Relaxed surfaces of Li3CuCd6 (P21/m)

Miller indices refer to the conventional cell with roughly a = 7.9 Å, b = 4.8 Å, c = 10.6 Å, beta = 111.1°. A slab's termination, or an adsorbate's site, needn't be the most stable one. Unless it was free, the lattice is the bulk crystal's, which may come from another functional.

A (210) slab (48 Cd, 8 Cu and 24 Li atoms), relaxed in r2SCAN+rVV10:
80
Lattice="10.341 0 0 2.6398 11.9224 0 0 0 25.6795" pbc="T T F"
Li 10.692 11.202 7.151
Li 7.126 2.4 7.403
Cd 6.184 11.255 7.597
Cd 2.457 2.069 7.671
Cd 3.277 4.802 7.768
Cd 7.816 5.383 7.868
Li 2.233 7.629 7.936
Cd 7.475 8.308 7.897
Cd 3.278 10.523 8.252
Cd 9.943 1.351 8.408
Li 10.78 4.182 8.422
Cu 8.412 10.643 8.711
Cu 4.834 1.375 8.915
Cd 4.936 6.83 9.079
Cd 9.971 6.857 9.126
Cd 5.727 3.975 9.25
Cd 10.86 9.605 9.349
Cd 7.339 0.612 9.618
Li 5.727 9.49 9.698
Li 2.166 0.427 9.872
Li 8.312 3.247 9.986
Cd 2.239 5.875 10.381
Cd 3.284 3.083 10.488
Li 7.283 6.146 10.45
Cd 3.108 8.684 10.592
Cd 8.289 8.719 10.772
Li 12.502 11.481 10.944
Cd 7.276 11.588 10.942
Cd 0.527 2.362 11.091
Cu 5.715 2.203 11.27
Cd 9.859 5.072 11.477
Cu 4.747 5.216 11.596
Li 10.907 7.797 11.849
Cd 5.757 7.756 12.084
Cd 4.745 10.557 12.122
Cd 10.002 10.59 12.131
Cd 8.186 1.518 12.305
Li 2.983 1.312 12.519
Cd 7.163 4.28 12.498
Li 2.042 4.259 12.68
Li 8.299 6.879 12.999
Cd 3.178 6.858 13.181
Li 7.358 9.826 13.161
Cd 2.155 9.62 13.375
Cd 0.339 0.548 13.548
Cd 5.596 0.581 13.558
Cd 4.584 3.381 13.596
Li 9.775 3.341 13.83
Cu 5.594 5.921 14.083
Cd 10.823 6.066 14.202
Cu 4.626 8.935 14.409
Cd 9.814 8.776 14.588
Cd 5.705 11.472 14.738
Li 10.82 11.579 14.736
Cd 2.052 2.418 14.908
Cd 7.233 2.453 15.087
Li 3.058 4.992 15.229
Cd 7.057 8.054 15.192
Cd 8.102 5.263 15.298
Li 2.029 7.89 15.693
Li 8.175 10.711 15.808
Li 4.615 1.648 15.982
Cd 3.002 10.526 16.061
Cd 9.822 1.533 16.331
Cd 4.614 7.162 16.429
Cd 5.405 4.308 16.601
Cd 10.711 4.281 16.553
Cu 5.507 9.763 16.764
Cu 1.929 0.495 16.968
Li 9.902 6.956 17.258
Cd 10.739 9.787 17.272
Cd 7.063 0.615 17.427
Li 8.108 3.508 17.743
Cd 2.866 2.83 17.783
Cd 2.525 5.755 17.812
Cd 7.064 6.336 17.912
Cd 7.884 9.069 18.008
Cd 6.797 11.805 18.082
Li 3.215 8.737 18.277
Li 12.63 11.858 18.529

A (120) slab (60 Cd, 10 Cu and 30 Li atoms), relaxed in r2SCAN+rVV10:
100
Lattice="10.341 0 0 -5.0613 15.3819 0 0 0 26.4736" pbc="T T F"
Li 2.371 3.394 7.193
Cd 4.672 1.502 7.713
Cd -0.229 2.058 7.816
Li 7.363 0.837 7.868
Cd 2.16 0.405 8.238
Li 0.725 7.142 8.271
Cd 4.754 14.652 8.394
Cd -1.944 8.055 8.554
Li -2.831 13.137 8.647
Li 5.762 3.922 8.867
Cd 5.965 6.654 8.909
Cd 2.12 13.5 8.887
Cd 3.293 5.674 9.01
Cu -0.411 14.6 9
Cu 8.387 5.488 9.068
Cd 0.535 4.484 9.211
Cd -0.316 11.98 9.264
Li 4.743 11.965 9.322
Cd 2.26 10.586 9.72
Cd 8.224 2.93 9.809
Cd -2.85 10.518 9.803
Cd 3.089 2.908 9.885
Cd 4.883 9.18 10.189
Li -0.285 9.405 10.341
Cd 5.821 1.364 10.51
Li 0.643 1.607 10.507
Li 8.341 0.174 10.676
Cd 2.228 7.863 10.659
Cd -0.488 6.718 11.043
Cd 3.234 0.077 11.101
Cu 7.275 8.005 11.058
Cd -4.497 14.206 11.127
Cu 0.605 14.116 11.215
Li 4.745 6.6 11.367
Cd 7.246 5.294 11.518
Li -1.97 12.685 11.551
Cd 3.124 12.878 11.641
Li 2.131 5.158 11.698
Cd 5.727 11.456 12.028
Cd -0.406 3.784 12.059
Cd 4.815 3.785 12.069
Cd 0.526 11.491 12.166
Li 3.196 10.088 12.532
Li 7.313 2.553 12.575
Cd 2.251 2.38 12.708
Cd -1.932 9.912 12.723
Li 0.63 8.702 12.938
Cd 9.87 1.008 13.005
Cu 4.788 1.165 13.182
Cd 5.768 8.604 13.222
Cu -2.148 7.245 13.292
Cd 2.151 15.188 13.251
Cd 3.111 7.402 13.469
Li -3.051 15.091 13.536
Cd 0.389 6.03 13.765
Cd -0.489 13.88 13.75
Li 5.667 5.857 13.899
Li 4.723 13.705 13.941
Cd -2.947 12.301 14.308
Cd 3.046 4.626 14.415
Cd 8.165 4.625 14.404
Cd 2.193 12.336 14.445
Li 0.509 3.252 14.775
Cd 4.795 10.914 14.832
Li -0.452 11.107 14.923
Cd 5.734 3.116 14.956
Li 8.236 1.811 15.107
Cd 2.075 9.586 15.347
Cu -3.027 9.676 15.258
Cu 5.706 0.406 15.416
Cd 3.128 1.693 15.431
Cd -0.595 8.334 15.372
Cd 0.412 0.547 15.815
Li 4.64 8.236 15.798
Li 1.997 6.804 15.967
Cd 7.16 7.046 15.964
Li -2.136 14.387 16.133
Cd 3.037 14.612 16.285
Cd -0.449 5.502 16.589
Cd 4.757 5.481 16.665
Cd 0.428 13.275 16.671
Cd 5.66 13.206 16.754
Cd -2.106 11.812 17.209
Li 3.177 11.827 17.152
Cd 2.105 3.927 17.263
Cu 4.594 2.922 17.406
Cd -0.654 2.736 17.463
Cu -2.01 9.192 17.473
Cd 7.015 1.756 17.565
Li 7.219 4.488 17.607
Cd 5.8 10.292 17.586
Li 0.409 10.655 17.826
Cd 4.584 0.355 17.919
Cd 3.165 9.141 18.079
Li 1.915 1.269 18.203
Cd 0.48 8.006 18.236
Li 5.618 7.573 18.606
Cd 2.868 6.352 18.658
Cd -2.032 6.908 18.761
Li 0.269 5.016 19.28

A (21-1) slab (48 Cd, 8 Cu and 24 Li atoms), relaxed in r2SCAN+rVV10:
80
Lattice="11.3608 0 0 -5.0618 10.4611 0 0 0 26.3009" pbc="T T F"
Li 7.019 3.814 7.186
Li 0.431 0.409 7.506
Cd 9.296 2.042 7.632
Cd 4.334 9.286 7.559
Li 6.989 7.031 7.67
Cd -1.931 5.287 7.929
Cd 0.469 3.32 8.2
Cd -2.309 9.096 8.213
Cd 1.836 5.886 8.411
Cd 2.866 1.533 8.583
Cd 4.212 4.073 8.651
Cu -0.387 7.407 8.699
Cd 1.921 8.752 9.119
Cd 6.627 1.88 9.205
Li 4.366 6.846 9.443
Cu -0.226 10.286 9.397
Li 8.855 0.336 9.711
Cd 6.365 9.01 9.675
Cd 6.792 4.875 9.797
Li -2.698 7.026 10.144
Li 9.042 3.229 10.185
Cd 0.03 1.391 10.414
Cd -0.371 5.298 10.467
Li 2.04 3.596 10.667
Li -2.615 10.128 10.853
Cd 4.398 1.837 11.137
Cd -0.328 8.358 11.171
Cu 6.552 0.155 11.34
Cd 2.111 6.443 11.448
Cd 3.785 8.837 11.547
Cd 4.486 4.676 11.687
Cd 6.171 7.043 11.795
Cu 6.778 2.923 12.008
Cd 8.956 1.294 12.273
Cd 8.639 5.003 12.284
Li -0.43 3.316 12.503
Li 6.277 9.863 12.581
Cd 1.895 1.655 12.739
Cd -2.675 7.968 12.892
Li -0.824 10.303 13.143
Li -0.342 6.275 13.158
Cd 1.509 8.61 13.409
Cd 2.001 4.461 13.562
Li 3.919 6.715 13.72
Li 4.326 2.8 13.798
Cd 6.618 1.113 14.017
Cd 6.301 4.822 14.028
Cu 8.478 3.193 14.293
Cd 4.024 9.535 14.505
Cd -0.59 1.441 14.614
Cd 6.41 7.741 14.754
Cd -3.277 10.134 14.853
Cu -2.656 5.962 14.961
Cd -0.838 8.22 15.129
Cd -0.502 4.28 15.164
Li 1.45 6.449 15.448
Li 1.856 2.521 15.634
Cd 4.267 0.819 15.834
Cd 3.866 4.726 15.887
Li 6.215 2.887 16.116
Li 1.533 9.551 16.157
Cd 8.465 1.242 16.504
Li 6.402 5.78 16.59
Cd 3.83 7.567 16.626
Cu -0.94 6.291 16.904
Li 5.829 9.732 16.858
Cd 8.63 4.236 17.096
Cd -3.087 7.825 17.182
Cu -0.779 9.171 17.602
Cd -0.316 2.043 17.65
Cd 1.03 4.583 17.718
Cd 2.06 0.23 17.89
Cd 3.427 2.796 18.101
Cd 1.143 7.482 18.088
Cd 5.827 0.83 18.372
Li 3.206 9.547 18.63
Cd 5.961 4.074 18.669
Cd 5.861 7.292 18.741
Li 3.465 5.707 18.795
Li 8.238 2.302 19.115
